Relaxed structures from a DFT study of the Co vacancy at the prismatic ⟨a⟩ edge dislocation in Co (P63/mmc)

They can include metastable forms and reference structures, such as a clean host or a free molecule. Learned potentials proposed many of the starting structures, and made any amorphous part.

The defect in the dipole's cell (Co647, net moment 1071.8 μB), relaxed in RPBE with the first 424 atoms held:
647
Lattice="34.2018 0 0 1.196 26.1624 0 0 0 8.156" pbc="T T T"
Co 30.947 1.248 0.001
Co 17.907 1.325 0.001
Co 15.282 1.448 0.001
Co 33.582 1.363 0.001
Co 2.027 1.491 0.001
Co 4.681 1.609 0.001
Co 12.645 1.569 0.001
Co 7.336 1.68 0.001
Co 10.004 1.654 0.001
Co 21.863 3.33 0.001
Co 24.433 3.286 0.001
Co 27.003 3.29 0.001
Co 29.584 3.343 0.001
Co 19.279 3.416 0.001
Co 32.184 3.433 0.001
Co 0.604 3.548 0.001
Co 16.681 3.523 0.001
Co 14.055 3.643 0.001
Co 3.256 3.677 0.001
Co 5.948 3.788 0.001
Co 8.689 3.794 0.001
Co 11.393 3.764 0.001
Co 20.625 5.539 0.001
Co 23.17 5.476 0.001
Co 25.712 5.454 0
Co 28.258 5.478 0
Co 30.814 5.542 0
Co 18.069 5.632 0.001
Co 33.387 5.639 0
Co 15.489 5.74 0.001
Co 1.791 5.756 0
Co 4.462 5.893 0
Co 12.86 5.859 0.001
Co 7.307 5.96 0.001
Co 10.089 5.976 0.001
Co 24.451 7.643 0
Co 26.961 7.641 0
Co 21.945 7.691 0.001
Co 29.471 7.686 0
Co 19.448 7.778 0.001
Co 31.973 7.774 0
Co 16.964 7.889 0.001
Co 34.456 7.896 0.001
Co 14.511 8.026 0.001
Co 2.693 8.055 0.001
Co 12.108 8.194 0.001
Co 5.075 8.252 0.001
Co 7.418 8.374 0.002
Co 9.756 8.363 0.001
Co 20.755 9.941 0.001
Co 30.647 9.928 0
Co 33.101 10.05 0.001
Co 18.301 10.056 0.001
Co 1.332 10.203 0.001
Co 15.864 10.191 0.001
Co 13.442 10.341 0.001
Co 3.75 10.373 0.001
Co 6.172 10.517 0.001
Co 11.025 10.488 0.001
Co 8.597 10.565 0.001
Co 17.148 12.363 0.001
Co 34.24 12.359 0.001
Co 2.466 12.515 0.001
Co 14.72 12.501 0.001
Co 4.905 12.645 0.001
Co 12.286 12.629 0.001
Co 7.365 12.718 0.001
Co 9.833 12.71 0.001
Co 1.202 14.665 0.001
Co 15.973 14.668 0.001
Co 3.648 14.791 0.001
Co 13.531 14.785 0.001
Co 6.114 14.875 0.001
Co 8.594 14.902 0.001
Co 11.071 14.87 0.001
Co 2.369 16.935 0.001
Co 14.794 16.94 0.001
Co 4.845 17.024 0.001
Co 12.322 17.026 0.001
Co 7.337 17.072 0.001
Co 9.833 17.072 0.001
Co 3.535 19.158 0.001
Co 6.054 19.223 0.001
Co 8.577 19.248 0.001
Co 11.097 19.229 0.001
Co 13.61 19.169 0.001
Co 2.163 21.256 0.001
Co 4.732 21.344 0.001
Co 14.95 21.284 0.001
Co 7.291 21.399 0.001
Co 9.845 21.406 0.001
Co 12.396 21.365 0.001
Co 34.966 23.315 0.001
Co 3.377 23.429 0.001
Co 16.319 23.366 0.001
Co 5.975 23.517 0.001
Co 11.141 23.542 0.001
Co 13.726 23.47 0.001
Co 8.561 23.56 0.001
Co 17.711 25.425 0.001
Co 33.546 25.354 0.001
Co 1.986 25.481 0.001
Co 15.089 25.548 0.001
Co 4.62 25.599 0.001
Co 12.473 25.646 0.001
Co 7.243 25.683 0.001
Co 9.857 25.705 0.001
Co 16.566 0.744 2.04
Co 32.291 0.679 2.04
Co 0.731 0.806 2.04
Co 3.376 0.924 2.04
Co 13.939 0.867 2.04
Co 6.025 1.021 2.04
Co 8.662 1.047 2.04
Co 11.309 0.97 2.04
Co 23.138 2.623 2.04
Co 25.718 2.604 2.04
Co 28.304 2.644 2.04
Co 20.552 2.698 2.04
Co 30.901 2.732 2.04
Co 17.96 2.802 2.04
Co 33.513 2.845 2.04
Co 15.352 2.922 2.04
Co 1.942 2.969 2.04
Co 12.724 3.042 2.04
Co 4.597 3.087 2.04
Co 10.064 3.137 2.04
Co 7.308 3.195 2.04
Co 21.884 4.802 2.04
Co 24.435 4.759 2.039
Co 26.988 4.764 2.04
Co 29.547 4.817 2.04
Co 19.329 4.884 2.04
Co 32.116 4.905 2.04
Co 0.498 5.011 2.04
Co 16.766 4.986 2.04
Co 3.113 5.12 2.04
Co 14.178 5.092 2.04
Co 5.794 5.2 2.04
Co 8.76 5.176 2.04
Co 11.54 5.184 2.04
Co 23.183 6.936 2.039
Co 25.704 6.915 2.039
Co 28.227 6.94 2.039
Co 20.671 6.998 2.04
Co 30.746 7.003 2.039
Co 18.172 7.089 2.04
Co 33.251 7.098 2.04
Co 1.523 7.213 2.04
Co 15.695 7.195 2.04
Co 3.937 7.349 2.04
Co 13.263 7.314 2.04
Co 10.896 7.438 2.04
Co 6.281 7.463 2.041
Co 8.582 7.479 2.041
Co 21.96 9.141 2.04
Co 29.437 9.137 2.039
Co 19.489 9.227 2.04
Co 31.914 9.225 2.04
Co 17.037 9.339 2.04
Co 34.367 9.346 2.04
Co 2.593 9.495 2.04
Co 14.605 9.47 2.04
Co 12.192 9.616 2.04
Co 5.001 9.655 2.04
Co 9.791 9.741 2.04
Co 7.399 9.761 2.041
Co 18.31 11.501 2.04
Co 33.081 11.494 2.04
Co 1.31 11.644 2.04
Co 15.879 11.634 2.04
Co 3.734 11.798 2.04
Co 13.454 11.774 2.04
Co 6.161 11.919 2.04
Co 11.028 11.897 2.04
Co 8.596 11.958 2.04
Co 14.705 13.942 2.04
Co 2.472 13.952 2.04
Co 4.911 14.076 2.04
Co 7.362 14.142 2.04
Co 9.819 14.136 2.04
Co 12.267 14.062 2.04
Co 15.982 16.112 2.04
Co 3.635 16.233 2.04
Co 13.528 16.227 2.04
Co 6.105 16.314 2.04
Co 8.584 16.34 2.04
Co 11.061 16.309 2.04
Co 2.308 18.386 2.04
Co 14.834 18.39 2.04
Co 4.811 18.475 2.04
Co 7.321 18.523 2.04
Co 9.83 18.522 2.04
Co 12.336 18.475 2.04
Co 3.465 20.619 2.04
Co 13.654 20.628 2.04
Co 6.022 20.685 2.04
Co 8.568 20.71 2.04
Co 11.11 20.689 2.04
Co 2.094 22.727 2.04
Co 4.695 22.818 2.04
Co 12.416 22.836 2.04
Co 14.999 22.752 2.04
Co 7.276 22.873 2.04
Co 9.846 22.879 2.04
Co 16.37 24.843 2.04
Co 34.897 24.797 2.04
Co 3.33 24.912 2.04
Co 5.953 25.005 2.04
Co 8.555 25.049 2.04
Co 11.148 25.03 2.04
Co 13.756 24.95 2.04
Co 30.947 1.248 4.079
Co 17.907 1.325 4.079
Co 15.282 1.448 4.079
Co 33.582 1.363 4.079
Co 2.027 1.491 4.079
Co 4.681 1.609 4.079
Co 12.645 1.569 4.079
Co 7.336 1.68 4.079
Co 10.004 1.654 4.079
Co 21.863 3.33 4.079
Co 24.433 3.286 4.079
Co 27.003 3.29 4.079
Co 29.584 3.343 4.079
Co 19.279 3.416 4.079
Co 32.184 3.433 4.079
Co 0.604 3.548 4.078
Co 16.681 3.523 4.079
Co 14.055 3.643 4.079
Co 3.256 3.677 4.079
Co 5.948 3.788 4.079
Co 8.689 3.794 4.079
Co 11.393 3.764 4.079
Co 20.625 5.539 4.079
Co 23.17 5.476 4.079
Co 25.712 5.454 4.078
Co 28.258 5.478 4.078
Co 30.814 5.542 4.078
Co 18.069 5.632 4.079
Co 33.387 5.639 4.078
Co 15.489 5.74 4.079
Co 1.791 5.756 4.078
Co 4.462 5.893 4.078
Co 12.86 5.859 4.079
Co 7.307 5.96 4.079
Co 10.089 5.976 4.079
Co 24.451 7.643 4.078
Co 26.961 7.641 4.078
Co 21.945 7.691 4.079
Co 29.471 7.686 4.078
Co 19.448 7.778 4.079
Co 31.973 7.774 4.078
Co 16.964 7.889 4.079
Co 34.456 7.897 4.079
Co 14.511 8.026 4.079
Co 2.693 8.055 4.079
Co 12.108 8.194 4.079
Co 5.075 8.252 4.079
Co 7.418 8.374 4.08
Co 9.756 8.363 4.079
Co 20.755 9.941 4.079
Co 30.647 9.928 4.078
Co 33.101 10.05 4.079
Co 18.301 10.056 4.079
Co 1.332 10.203 4.079
Co 15.864 10.191 4.079
Co 13.442 10.341 4.079
Co 3.75 10.373 4.079
Co 6.172 10.517 4.079
Co 11.025 10.488 4.079
Co 8.597 10.565 4.079
Co 17.148 12.363 4.079
Co 34.24 12.359 4.079
Co 2.466 12.515 4.079
Co 14.72 12.501 4.079
Co 4.905 12.645 4.079
Co 12.286 12.629 4.079
Co 7.365 12.718 4.079
Co 9.833 12.71 4.079
Co 1.202 14.665 4.079
Co 15.973 14.668 4.079
Co 3.648 14.791 4.079
Co 13.531 14.785 4.079
Co 6.114 14.875 4.079
Co 8.594 14.902 4.079
Co 11.071 14.87 4.079
Co 2.369 16.935 4.079
Co 14.794 16.94 4.079
Co 4.845 17.024 4.079
Co 12.322 17.026 4.079
Co 7.337 17.072 4.079
Co 9.833 17.072 4.079
Co 3.535 19.158 4.079
Co 6.054 19.223 4.079
Co 8.577 19.248 4.079
Co 11.097 19.229 4.079
Co 13.61 19.169 4.079
Co 2.163 21.256 4.079
Co 4.732 21.344 4.079
Co 14.95 21.284 4.079
Co 7.291 21.399 4.079
Co 9.845 21.406 4.079
Co 12.396 21.365 4.079
Co 34.966 23.315 4.079
Co 3.377 23.429 4.079
Co 16.319 23.366 4.079
Co 5.975 23.517 4.079
Co 11.141 23.542 4.079
Co 13.726 23.47 4.079
Co 8.561 23.56 4.079
Co 17.711 25.425 4.079
Co 33.546 25.354 4.079
Co 1.986 25.481 4.079
Co 15.089 25.548 4.079
Co 4.62 25.599 4.079
Co 12.473 25.646 4.079
Co 7.243 25.683 4.079
Co 9.857 25.705 4.079
Co 16.566 0.744 6.118
Co 32.291 0.679 6.118
Co 0.731 0.806 6.118
Co 3.376 0.924 6.118
Co 13.939 0.867 6.118
Co 6.025 1.021 6.118
Co 8.662 1.047 6.118
Co 11.309 0.97 6.118
Co 23.138 2.623 6.118
Co 25.718 2.604 6.118
Co 28.304 2.644 6.118
Co 20.552 2.698 6.118
Co 30.901 2.732 6.118
Co 17.96 2.802 6.118
Co 33.513 2.845 6.118
Co 15.352 2.922 6.118
Co 1.942 2.969 6.118
Co 12.724 3.042 6.118
Co 4.597 3.087 6.118
Co 10.064 3.137 6.118
Co 7.308 3.195 6.118
Co 21.884 4.802 6.118
Co 24.435 4.759 6.117
Co 26.988 4.764 6.118
Co 29.547 4.817 6.118
Co 19.329 4.884 6.118
Co 32.116 4.905 6.118
Co 0.498 5.011 6.118
Co 16.766 4.986 6.118
Co 3.113 5.12 6.118
Co 14.178 5.092 6.118
Co 5.794 5.2 6.118
Co 8.76 5.176 6.118
Co 11.54 5.184 6.118
Co 23.183 6.936 6.117
Co 25.704 6.915 6.117
Co 28.227 6.94 6.117
Co 20.671 6.998 6.118
Co 30.746 7.003 6.117
Co 18.172 7.089 6.118
Co 33.251 7.098 6.118
Co 1.523 7.213 6.118
Co 15.695 7.195 6.118
Co 3.937 7.349 6.118
Co 13.263 7.314 6.118
Co 10.896 7.438 6.118
Co 6.281 7.463 6.119
Co 8.582 7.479 6.119
Co 21.96 9.141 6.118
Co 29.437 9.137 6.117
Co 19.489 9.227 6.118
Co 31.914 9.225 6.118
Co 17.037 9.339 6.118
Co 34.367 9.346 6.118
Co 2.593 9.495 6.118
Co 14.605 9.47 6.118
Co 12.192 9.616 6.118
Co 5.001 9.655 6.118
Co 9.791 9.741 6.118
Co 7.399 9.761 6.119
Co 18.31 11.501 6.118
Co 33.081 11.494 6.118
Co 1.31 11.644 6.118
Co 15.879 11.634 6.118
Co 3.734 11.798 6.118
Co 13.454 11.774 6.118
Co 6.161 11.919 6.118
Co 11.028 11.897 6.118
Co 8.596 11.958 6.118
Co 14.705 13.942 6.118
Co 2.472 13.952 6.118
Co 4.911 14.076 6.118
Co 7.362 14.142 6.118
Co 9.819 14.136 6.118
Co 12.267 14.062 6.118
Co 15.982 16.112 6.118
Co 3.635 16.233 6.118
Co 13.528 16.227 6.118
Co 6.105 16.314 6.118
Co 8.584 16.34 6.118
Co 11.061 16.309 6.118
Co 2.308 18.386 6.118
Co 14.834 18.39 6.118
Co 4.811 18.475 6.118
Co 7.321 18.523 6.118
Co 9.83 18.522 6.118
Co 12.336 18.475 6.118
Co 3.465 20.619 6.118
Co 13.654 20.628 6.118
Co 6.022 20.685 6.118
Co 8.568 20.71 6.118
Co 11.11 20.689 6.118
Co 2.094 22.727 6.118
Co 4.695 22.818 6.118
Co 12.416 22.836 6.118
Co 14.999 22.752 6.118
Co 7.276 22.873 6.118
Co 9.846 22.879 6.118
Co 16.37 24.843 6.118
Co 34.897 24.797 6.118
Co 3.33 24.912 6.118
Co 5.953 25.005 6.118
Co 8.555 25.049 6.118
Co 11.148 25.03 6.118
Co 13.756 24.95 6.118
Co 23.138 1.119 0.001
Co 25.719 1.099 0.001
Co 28.313 1.144 0.001
Co 20.534 1.204 0.001
Co 25.698 9.827 0
Co 23.221 9.86 0.001
Co 28.178 9.851 0
Co 24.462 12.034 0
Co 26.921 12.025 0
Co 22.015 12.115 0.001
Co 29.372 12.093 0
Co 19.579 12.234 0.001
Co 31.81 12.215 0
Co 25.687 14.197 0
Co 23.26 14.283 0.001
Co 28.116 14.251 0
Co 20.837 14.412 0.001
Co 30.54 14.381 0
Co 18.409 14.543 0.001
Co 32.967 14.526 0.001
Co 24.508 16.435 0
Co 26.864 16.414 0
Co 29.249 16.532 0
Co 22.118 16.577 0.001
Co 19.701 16.714 0.001
Co 31.66 16.685 0.001
Co 17.255 16.831 0.001
Co 34.104 16.818 0.001
Co 23.614 18.728 0.001
Co 27.691 18.731 -0.001
Co 30.204 18.824 0
Co 21.122 18.86 0.001
Co 32.711 18.949 0.001
Co 18.62 18.973 0.001
Co 1.016 19.059 0.001
Co 16.12 19.076 0.001
Co 25.604 20.561 0
Co 22.711 20.933 0.001
Co 28.514 20.903 0.001
Co 31.179 21.027 0.001
Co 20.089 21.065 0.001
Co 33.785 21.145 0.001
Co 17.51 21.179 0.001
Co 24.261 22.89 0.001
Co 26.944 22.855 0.001
Co 21.553 23.108 0.001
Co 29.684 23.057 0.001
Co 18.92 23.246 0.001
Co 32.341 23.19 0.001
Co 22.995 25.148 0.001
Co 25.621 25.065 0.001
Co 28.227 25.097 0.001
Co 30.894 25.23 0.001
Co 20.344 25.295 0.001
Co 24.424 0.434 2.038
Co 21.815 0.506 2.036
Co 27.024 0.457 2.039
Co 19.192 0.623 2.038
Co 29.652 0.561 2.039
Co 24.447 9.094 2.039
Co 26.944 9.093 2.039
Co 23.21 11.301 2.04
Co 25.687 11.266 2.039
Co 28.169 11.291 2.039
Co 20.753 11.388 2.04
Co 30.634 11.373 2.039
Co 26.915 13.449 2.041
Co 24.45 13.461 2.04
Co 29.373 13.524 2.04
Co 22.003 13.552 2.041
Co 19.571 13.677 2.039
Co 31.81 13.655 2.039
Co 17.14 13.81 2.039
Co 34.239 13.805 2.039
Co 25.685 15.602 2.044
Co 23.272 15.7 2.046
Co 28.1 15.654 2.042
Co 20.859 15.848 2.038
Co 30.515 15.805 2.038
Co 18.431 15.987 2.039
Co 32.936 15.967 2.038
Co 1.175 16.111 2.038
Co 24.575 17.844 2.012
Co 26.844 17.806 2.03
Co 29.166 17.941 2.023
Co 22.221 18.011 2.035
Co 31.557 18.123 2.031
Co 19.803 18.159 2.035
Co 17.329 18.28 2.038
Co 34.013 18.266 2.037
Co 24.074 20.217 2.04
Co 21.376 20.322 2.042
Co 29.873 20.282 2.041
Co 18.774 20.429 2.04
Co 32.507 20.406 2.039
Co 16.206 20.534 2.039
Co 35.099 20.519 2.039
Co 25.573 22.291 2.002
Co 22.851 22.409 2.041
Co 28.361 22.36 2.036
Co 20.203 22.533 2.038
Co 31.044 22.492 2.039
Co 17.591 22.646 2.04
Co 33.681 22.614 2.039
Co 26.931 24.429 2.044
Co 24.279 24.477 2.029
Co 29.597 24.548 2.038
Co 21.627 24.601 2.038
Co 18.991 24.726 2.038
Co 32.253 24.675 2.038
Co 27.012 20.244 2.151
Co 23.138 1.13 4.079
Co 25.721 1.105 4.079
Co 28.313 1.146 4.079
Co 20.528 1.218 4.079
Co 25.698 9.827 4.078
Co 23.221 9.861 4.079
Co 28.177 9.851 4.078
Co 24.463 12.035 4.079
Co 26.921 12.025 4.078
Co 22.016 12.116 4.079
Co 29.373 12.091 4.078
Co 19.579 12.233 4.079
Co 31.811 12.213 4.078
Co 25.687 14.213 4.078
Co 23.257 14.286 4.079
Co 28.122 14.25 4.078
Co 20.832 14.41 4.079
Co 30.549 14.373 4.078
Co 18.406 14.541 4.079
Co 32.973 14.522 4.079
Co 26.886 16.411 4.078
Co 24.499 16.459 4.078
Co 29.283 16.521 4.078
Co 22.097 16.577 4.079
Co 19.684 16.709 4.079
Co 31.688 16.674 4.079
Co 17.249 16.829 4.079
Co 34.116 16.813 4.079
Co 25.728 18.716 4.078
Co 28.006 18.694 4.078
Co 23.426 18.754 4.079
Co 30.339 18.817 4.079
Co 21.04 18.863 4.079
Co 32.754 18.946 4.079
Co 18.596 18.972 4.079
Co 1.028 19.059 4.079
Co 16.113 19.077 4.079
Co 28.599 20.944 4.079
Co 22.679 20.992 4.079
Co 25.328 20.97 4.079
Co 31.204 21.044 4.079
Co 20.074 21.081 4.079
Co 33.794 21.149 4.079
Co 17.505 21.182 4.079
Co 26.947 22.856 4.079
Co 24.184 23.044 4.079
Co 21.53 23.141 4.079
Co 29.704 23.082 4.079
Co 32.349 23.2 4.079
Co 18.915 23.253 4.079
Co 25.622 25.09 4.079
Co 28.23 25.105 4.079
Co 22.969 25.199 4.079
Co 30.901 25.24 4.079
Co 20.333 25.309 4.079
Co 27.013 20.243 6.006
Co 24.424 0.435 6.12
Co 21.815 0.506 6.122
Co 27.024 0.457 6.119
Co 19.191 0.623 6.12
Co 29.652 0.561 6.119
Co 24.448 9.094 6.117
Co 26.944 9.093 6.117
Co 23.21 11.301 6.117
Co 25.687 11.266 6.117
Co 28.169 11.291 6.117
Co 20.753 11.388 6.118
Co 30.634 11.373 6.118
Co 26.915 13.449 6.116
Co 24.45 13.461 6.117
Co 29.373 13.524 6.117
Co 22.003 13.552 6.117
Co 19.571 13.677 6.118
Co 31.81 13.655 6.119
Co 17.14 13.81 6.118
Co 34.239 13.805 6.119
Co 25.685 15.602 6.112
Co 23.272 15.701 6.111
Co 28.1 15.654 6.114
Co 20.858 15.848 6.119
Co 30.515 15.805 6.119
Co 18.431 15.987 6.119
Co 32.936 15.967 6.12
Co 1.175 16.111 6.12
Co 24.575 17.844 6.145
Co 26.843 17.806 6.125
Co 29.166 17.941 6.134
Co 22.221 18.011 6.123
Co 31.557 18.123 6.126
Co 19.803 18.159 6.123
Co 17.329 18.28 6.12
Co 34.013 18.266 6.121
Co 24.073 20.217 6.117
Co 21.375 20.322 6.115
Co 29.872 20.282 6.117
Co 18.774 20.429 6.118
Co 32.507 20.406 6.119
Co 16.206 20.534 6.119
Co 35.099 20.519 6.119
Co 22.851 22.409 6.117
Co 28.362 22.36 6.121
Co 20.203 22.533 6.119
Co 31.044 22.492 6.118
Co 17.591 22.646 6.118
Co 33.681 22.614 6.119
Co 26.931 24.429 6.114
Co 24.279 24.477 6.129
Co 29.597 24.548 6.12
Co 21.627 24.601 6.12
Co 18.991 24.726 6.119
Co 32.253 24.675 6.12
Co 25.573 22.292 6.156
